Relaxed point defects in GaAlO3 (R-3)

Each is one defect in a periodic cell, named by the atoms that it adds and removes. Nearby atoms may have rearranged, and its site needn't be the most stable one. Unless it was free, the lattice is the bulk crystal's, which may come from another functional.

One interstitial F atom (Al16FGa16O48, charge -1), relaxed in r2SCAN:
81
Lattice="-4.8685 -8.4325 0 -9.737 0 0 -4.8685 -2.8108 -8.8278" pbc="T T T"
Ga -14.605 -8.436 -8.569
Ga -9.737 -8.427 -8.475
Ga -12.161 -4.219 -8.475
Ga -7.305 -4.223 -8.475
O -13.666 -9.89 -7.708
O -8.798 -9.882 -7.674
O -11.492 -8.565 -7.731
O -16.331 -8.519 -7.708
O -13.815 -6.894 -7.708
O -8.953 -6.882 -7.661
O -11.218 -5.671 -7.661
O -6.31 -5.675 -7.731
O -13.892 -4.307 -7.675
O -9.033 -4.315 -7.66
O -6.517 -2.68 -7.673
O -11.405 -2.628 -7.73
Al -12.176 -7.06 -6.86
Al -7.273 -7.021 -6.86
Al -9.759 -2.794 -6.86
Al -4.867 -2.814 -6.819
Al -17.044 -9.829 -6.424
Al -12.177 -9.85 -6.424
Al -14.592 -5.625 -6.424
Al -9.736 -5.623 -6.252
O -10.752 -7.152 -5.66
O -7.903 -5.743 -5.661
O -10.554 -3.981 -5.662
O -10.527 -9.999 -5.554
O -15.393 -9.947 -5.571
O -12.903 -8.366 -5.573
O -8 -8.327 -5.559
O -15.517 -6.996 -5.572
O -12.945 -5.781 -5.559
O -5.554 -4.124 -5.554
O -13.127 -2.751 -5.553
O -8.265 -2.768 -5.559
Ga -9.724 -8.459 -4.721
Ga -14.604 -8.434 -4.744
Ga -12.197 -4.218 -4.722
Ga -7.287 -4.197 -4.721
F -9.734 -5.623 -4.413
Ga -12.186 -7.051 -4.107
Ga -7.274 -7.031 -4.106
Ga -9.746 -2.789 -4.107
Ga -4.868 -2.813 -4.083
O -11.207 -8.479 -3.269
O -6.344 -8.497 -3.275
O -13.918 -7.123 -3.274
O -6.528 -5.467 -3.269
O -3.955 -4.252 -3.256
O -11.472 -2.921 -3.27
O -6.569 -2.882 -3.255
O -4.078 -1.301 -3.256
O -8.945 -1.248 -3.275
O -8.917 -7.267 -3.165
O -11.569 -5.506 -3.167
O -8.72 -4.094 -3.166
Al -9.735 -5.624 -2.576
Al -4.879 -5.623 -2.403
Al -7.295 -1.397 -2.403
Al -2.427 -1.42 -2.404
Al -9.713 -8.454 -1.969
Al -14.604 -8.433 -2.009
Al -12.199 -4.228 -1.968
Al -7.295 -4.187 -1.968
O -12.954 -8.568 -1.154
O -10.439 -6.933 -1.168
O -5.58 -6.941 -1.153
O -8.253 -5.576 -1.167
O -10.518 -4.367 -1.167
O -10.674 -1.365 -1.154
O -8.067 -8.62 -1.097
O -13.161 -5.573 -1.098
O -5.656 -4.355 -1.12
O -7.979 -2.683 -1.096
O -3.14 -2.729 -1.12
O -5.805 -1.359 -1.12
Ga -12.167 -7.025 -0.353
Ga -7.311 -7.029 -0.353
Ga -9.735 -2.821 -0.354
Ga -4.867 -2.813 -0.258

One interstitial F atom (Al16FGa16O48, charge +1), loosely relaxed in r2SCAN:
81
Lattice="-4.8685 -8.4325 0 -9.737 0 0 -4.8685 -2.8108 -8.8278" pbc="T T T"
Ga -14.552 -8.421 -8.521
Ga -9.699 -8.408 -8.511
Ga -12.15 -4.201 -8.495
Ga -7.281 -4.227 -8.503
O -6.326 -5.724 -7.785
O -13.618 -9.868 -7.696
O -8.71 -9.86 -7.667
O -16.287 -8.489 -7.733
O -11.427 -8.518 -7.705
O -13.758 -6.883 -7.715
O -8.939 -6.866 -7.695
O -11.194 -5.643 -7.692
O -13.902 -4.283 -7.716
O -9.003 -4.301 -7.677
O -6.521 -2.657 -7.701
O -11.347 -2.643 -7.699
Al -4.884 -2.705 -6.985
Al -7.287 -6.999 -6.854
Al -12.114 -7.024 -6.839
Al -9.691 -2.795 -6.837
Al -16.887 -9.712 -6.488
Al -14.558 -5.721 -6.507
Al -12.15 -9.813 -6.404
Al -9.723 -5.602 -6.418
O -5.908 -4.459 -5.722
O -15.299 -9.938 -5.586
O -10.484 -9.918 -5.598
O -12.832 -8.316 -5.556
O -7.959 -8.313 -5.586
O -15.521 -7.018 -5.597
O -10.66 -6.957 -5.564
O -12.926 -5.77 -5.574
O -8.086 -5.774 -5.561
O -10.434 -4.103 -5.547
O -8.235 -2.748 -5.55
O -4.736 -3.671 -5.433
F -12.701 -2.543 -5.441
Ga -9.694 -8.403 -4.788
Ga -14.556 -8.409 -4.74
Ga -12.126 -4.302 -4.663
Ga -7.449 -4.224 -4.656
Ga -12.133 -7.057 -4.089
Ga -7.262 -7.025 -4.101
Ga -9.748 -2.761 -4.093
Ga -4.891 -2.732 -3.816
O -11.182 -8.493 -3.274
O -6.317 -8.465 -3.278
O -13.87 -7.103 -3.275
O -9.004 -7.112 -3.294
O -11.376 -5.497 -3.26
O -6.507 -5.468 -3.256
O -8.801 -4.237 -3.258
O -6.626 -2.908 -3.272
O -8.932 -1.238 -3.269
O -4.025 -1.223 -3.278
O -3.864 -4.231 -3.207
O -11.437 -2.907 -3.245
Al -9.715 -5.626 -2.423
Al -4.843 -5.616 -2.406
Al -7.298 -1.383 -2.4
Al -2.383 -1.385 -2.402
Al -14.58 -8.409 -2.007
Al -9.698 -8.411 -2.006
Al -12.137 -4.203 -1.952
Al -7.287 -4.216 -1.962
O -10.402 -6.926 -1.156
O -10.476 -4.366 -1.158
O -5.623 -4.34 -1.153
O -5.783 -1.357 -1.168
O -10.659 -1.336 -1.155
O -12.926 -8.562 -1.143
O -8.053 -8.565 -1.146
O -5.535 -6.921 -1.128
O -13.095 -5.57 -1.124
O -8.227 -5.574 -1.15
O -7.979 -2.699 -1.14
O -3.121 -2.691 -1.141
Ga -12.125 -7.019 -0.366
Ga -9.718 -2.797 -0.382
Ga -7.28 -7.019 -0.337
Ga -4.85 -2.795 -0.315

One interstitial F atom (Al16FGa16O48, charge +3), loosely relaxed in r2SCAN:
81
Lattice="-4.8685 -8.4325 0 -9.737 0 0 -4.8685 -2.8108 -8.8278" pbc="T T T"
Ga -9.677 -8.396 -8.551
Ga -14.561 -8.424 -8.514
Ga -12.19 -4.213 -8.472
Ga -7.295 -4.209 -8.541
O -11.324 -2.663 -7.762
O -13.631 -9.894 -7.727
O -8.674 -9.827 -7.742
O -16.277 -8.475 -7.72
O -11.4 -8.529 -7.7
O -13.77 -6.87 -7.718
O -8.938 -6.872 -7.678
O -6.329 -5.654 -7.737
O -11.201 -5.643 -7.662
O -8.993 -4.318 -7.677
O -6.524 -2.672 -7.743
O -13.898 -4.246 -7.596
Al -4.845 -2.666 -7.154
Al -12.127 -7.032 -6.829
Al -7.277 -6.993 -6.84
Al -9.714 -2.823 -6.849
Al -12.248 -9.841 -6.477
Al -16.883 -9.726 -6.506
Al -14.539 -5.69 -6.513
Al -9.722 -5.629 -6.343
O -10.482 -9.97 -5.788
O -15.307 -9.943 -5.597
O -12.845 -8.331 -5.589
O -7.967 -8.338 -5.585
O -15.525 -6.936 -5.58
O -12.944 -5.73 -5.57
O -5.824 -4.232 -5.568
O -8.229 -2.765 -5.563
F -12.731 -2.672 -5.64
O -10.662 -7.015 -5.544
O -8.077 -5.772 -5.54
O -10.415 -4.113 -5.545
O -5.098 -3.162 -5.199
Ga -14.571 -8.396 -4.762
Ga -9.671 -8.462 -4.726
Ga -12.117 -4.27 -4.685
Ga -7.491 -4.23 -4.599
Ga -12.129 -7.069 -4.095
Ga -7.277 -7.021 -4.097
Ga -9.772 -2.758 -4.104
O -11.184 -8.522 -3.305
O -6.32 -8.463 -3.295
O -13.868 -7.141 -3.292
O -9.005 -7.128 -3.28
O -11.386 -5.501 -3.276
O -3.904 -4.312 -3.304
O -11.478 -2.921 -3.284
O -8.959 -1.256 -3.275
O -4.028 -1.243 -3.326
O -6.536 -5.473 -3.245
O -8.836 -4.231 -3.227
O -6.698 -2.91 -3.226
Ga -4.89 -2.808 -2.873
Al -2.376 -1.38 -2.453
Al -4.862 -5.682 -2.447
Al -9.735 -5.64 -2.427
Al -7.343 -1.377 -2.413
Al -14.586 -8.436 -2.023
Al -9.695 -8.402 -2.013
Al -12.136 -4.254 -1.987
Al -7.339 -4.205 -1.935
O -3.224 -2.741 -1.25
O -5.714 -1.449 -1.27
O -8.053 -8.59 -1.164
O -10.406 -6.934 -1.174
O -13.112 -5.586 -1.155
O -10.509 -4.38 -1.155
O -5.603 -4.263 -1.22
O -10.681 -1.367 -1.157
O -12.926 -8.587 -1.138
O -5.54 -6.924 -1.145
O -8.243 -5.572 -1.128
O -8.006 -2.683 -1.077
Ga -12.115 -7.028 -0.393
Ga -7.288 -7.032 -0.383
Ga -9.759 -2.836 -0.387
Ga -4.853 -2.79 -0.153

One interstitial F atom (Al16FGa16O48, atomic moments summing to 0.9 μB), loosely relaxed in r2SCAN:
81
Lattice="-4.8685 -8.4325 0 -9.737 0 0 -4.8685 -2.8108 -8.8278" pbc="T T T"
Ga -14.575 -8.425 -8.517
Ga -9.712 -8.443 -8.483
Ga -12.173 -4.211 -8.489
Ga -7.317 -4.218 -8.542
O -13.612 -9.883 -7.744
O -16.323 -8.463 -7.743
O -11.438 -8.536 -7.686
O -13.806 -6.892 -7.689
O -8.969 -6.849 -7.728
O -11.231 -5.656 -7.676
O -6.355 -5.663 -7.739
O -13.926 -4.337 -7.74
O -9.043 -4.295 -7.703
O -6.531 -2.667 -7.723
O -11.397 -2.638 -7.658
O -8.753 -9.899 -7.627
Al -7.317 -6.95 -6.868
Al -9.699 -2.788 -6.856
Al -4.924 -2.838 -6.897
Al -12.155 -7.04 -6.829
Al -16.911 -9.659 -6.483
Al -12.153 -9.842 -6.425
Al -14.6 -5.641 -6.438
Al -9.746 -5.604 -6.425
O -15.191 -9.891 -5.689
O -8.037 -8.175 -5.651
O -10.48 -10.017 -5.562
O -12.83 -8.35 -5.562
O -15.553 -6.973 -5.579
O -10.672 -6.976 -5.559
O -12.953 -5.826 -5.551
O -8.099 -5.721 -5.587
O -5.659 -4.185 -5.616
O -10.451 -4.09 -5.555
O -13.387 -3.262 -5.594
O -8.224 -2.77 -5.575
F -12.392 -1.813 -4.895
Ga -14.568 -8.396 -4.757
Ga -9.714 -8.441 -4.76
Ga -12.118 -4.338 -4.661
Ga -7.332 -4.225 -4.742
Ga -12.159 -7.078 -4.091
Ga -7.301 -7.027 -4.122
Ga -4.903 -2.855 -4.055
Ga -9.722 -2.798 -4.11
O -11.225 -8.503 -3.271
O -6.354 -8.49 -3.304
O -13.899 -7.138 -3.275
O -9.026 -7.143 -3.284
O -11.388 -5.538 -3.251
O -6.52 -5.494 -3.277
O -8.786 -4.275 -3.287
O -6.615 -2.927 -3.27
O -8.948 -1.265 -3.277
O -3.914 -4.289 -3.234
O -11.4 -2.996 -3.197
O -4.158 -1.288 -3.222
Al -2.44 -1.439 -2.464
Al -9.721 -5.642 -2.423
Al -4.873 -5.642 -2.406
Al -7.308 -1.421 -2.408
Al -9.744 -8.453 -1.999
Al -14.615 -8.449 -2.016
Al -12.162 -4.24 -1.959
Al -7.303 -4.23 -2.005
O -8.08 -8.593 -1.17
O -8.241 -5.59 -1.164
O -8.007 -2.73 -1.154
O -10.694 -1.368 -1.171
O -12.962 -8.587 -1.141
O -10.431 -6.954 -1.145
O -5.559 -6.948 -1.141
O -13.122 -5.599 -1.122
O -10.498 -4.395 -1.136
O -5.655 -4.377 -1.147
O -3.144 -2.727 -1.15
O -5.84 -1.363 -1.119
Ga -12.159 -7.05 -0.355
Ga -7.299 -7.042 -0.359
Ga -9.742 -2.818 -0.362
Ga -4.88 -2.823 -0.343

One interstitial F atom (Al16FGa16O48, charge +2, atomic moments summing to 0.9 μB), loosely relaxed in r2SCAN:
81
Lattice="-4.8685 -8.4325 0 -9.737 0 0 -4.8685 -2.8108 -8.8278" pbc="T T T"
Ga -14.56 -8.422 -8.518
Ga -9.697 -8.392 -8.522
Ga -12.173 -4.197 -8.473
Ga -7.293 -4.222 -8.515
O -13.63 -9.88 -7.707
O -8.68 -9.831 -7.72
O -16.278 -8.476 -7.722
O -11.443 -8.501 -7.739
O -13.772 -6.868 -7.718
O -8.939 -6.864 -7.689
O -6.326 -5.681 -7.743
O -11.202 -5.637 -7.683
O -9.003 -4.31 -7.683
O -6.526 -2.673 -7.706
O -11.336 -2.644 -7.72
O -13.906 -4.247 -7.618
Al -4.86 -2.649 -7.055
Al -12.127 -7.016 -6.84
Al -7.287 -6.999 -6.843
Al -9.698 -2.811 -6.844
Al -12.207 -9.811 -6.453
Al -16.884 -9.718 -6.495
Al -14.553 -5.712 -6.509
Al -9.724 -5.613 -6.409
O -10.48 -9.797 -5.798
O -15.306 -9.95 -5.58
O -12.852 -8.308 -5.576
O -7.96 -8.328 -5.578
O -15.53 -6.99 -5.585
O -10.676 -6.966 -5.562
O -12.945 -5.725 -5.57
O -10.411 -4.104 -5.552
O -8.212 -2.757 -5.554
F -12.751 -2.63 -5.571
O -8.095 -5.783 -5.548
O -5.81 -4.489 -5.498
O -5.052 -3.361 -5.334
Ga -9.687 -8.4 -4.761
Ga -14.571 -8.406 -4.743
Ga -12.088 -4.292 -4.679
Ga -7.499 -4.246 -4.627
Ga -12.143 -7.06 -4.09
Ga -7.27 -7.035 -4.088
Ga -9.757 -2.755 -4.091
Ga -4.884 -2.821 -3.45
O -11.191 -8.513 -3.294
O -6.325 -8.477 -3.279
O -13.878 -7.128 -3.278
O -9.012 -7.127 -3.287
O -11.379 -5.505 -3.267
O -3.876 -4.315 -3.254
O -11.473 -2.917 -3.279
O -8.944 -1.249 -3.267
O -4.036 -1.242 -3.308
O -6.546 -5.489 -3.212
O -8.827 -4.234 -3.239
O -6.673 -2.914 -3.239
Al -4.867 -5.668 -2.403
Al -9.73 -5.637 -2.421
Al -7.323 -1.379 -2.387
Al -2.385 -1.391 -2.414
Al -14.588 -8.43 -2.008
Al -9.711 -8.409 -2.003
Al -12.143 -4.235 -1.964
Al -7.319 -4.219 -1.93
O -8.062 -8.582 -1.156
O -10.416 -6.93 -1.164
O -10.502 -4.372 -1.154
O -5.618 -4.32 -1.176
O -3.155 -2.714 -1.183
O -10.671 -1.356 -1.151
O -5.775 -1.38 -1.199
O -12.936 -8.577 -1.133
O -5.542 -6.938 -1.126
O -13.109 -5.579 -1.136
O -8.253 -5.579 -1.135
O -7.999 -2.693 -1.097
Ga -12.13 -7.02 -0.374
Ga -7.291 -7.03 -0.361
Ga -9.746 -2.82 -0.378
Ga -4.858 -2.788 -0.274
